Relaxed surfaces of NaTi3N2O2 (R-3m)

Miller indices refer to the conventional cell with roughly a = 3.0 Å, c = 30.6 Å. A slab's termination, or an adsorbate's site, needn't be the most stable one. Unless it was free, the lattice is the bulk crystal's, which may come from another functional.

A (0001) slab (4 N, 2 Na, 4 O and 6 Ti atoms), relaxed in RPBE:
16
Lattice="3.0359 0 0 0 5.2583 0 0 0 25.2944" pbc="T T F"
Na 0 5.221 7.498
O 1.518 0.845 9.083
O 0 3.528 9.145
Ti 0 1.777 10.179
Ti 1.518 4.365 10.259
N 0 0.016 11.4
N 1.518 2.615 11.394
Ti 1.518 0.876 12.647
Ti 0 3.506 12.647
N 0 1.736 13.894
N 1.518 4.396 13.9
Ti 1.518 2.646 15.035
Ti 0 5.234 15.115
O 0 3.483 16.149
O 1.518 0.908 16.211
Na 0 1.79 17.797

A (0001) slab with CO added as an adsorbate (1 C, 8 N, 4 Na, 9 O and 12 Ti atoms), relaxed in RPBE with the first 18 atoms held:
34
Lattice="3.0359 5.2583 0 -3.0359 5.2583 0 0 0 25.2944" pbc="T T F"
Na 0 5.221 6.248
Na 0 10.48 6.248
O -1.518 6.103 7.833
O 1.518 6.103 7.833
O 0 3.528 7.895
O 0 8.786 7.895
Ti 0 1.777 8.929
Ti 0 7.035 8.929
Ti -1.518 4.365 9.009
Ti 1.518 4.365 9.009
N -1.518 7.873 10.144
N 1.518 7.873 10.144
N 0 0.016 10.15
N 0 5.275 10.15
Ti 0 3.506 11.397
Ti -1.518 6.135 11.397
Ti 1.518 6.135 11.397
Ti 0 8.764 11.397
N 0.001 1.738 12.644
N -1.518 4.395 12.649
N 1.518 4.394 12.649
N -0.001 6.996 12.644
Ti -1.518 2.646 13.783
Ti 1.517 2.646 13.787
Ti -0.001 5.231 13.861
Ti 0.001 10.49 13.862
O 0 3.484 14.904
O 0 8.742 14.904
O -1.519 6.164 14.968
O 1.518 6.16 14.953
Na -0.022 1.788 16.523
Na 0.019 7.045 16.523
C 1.518 7.195 18.734
O 1.517 7.261 19.895
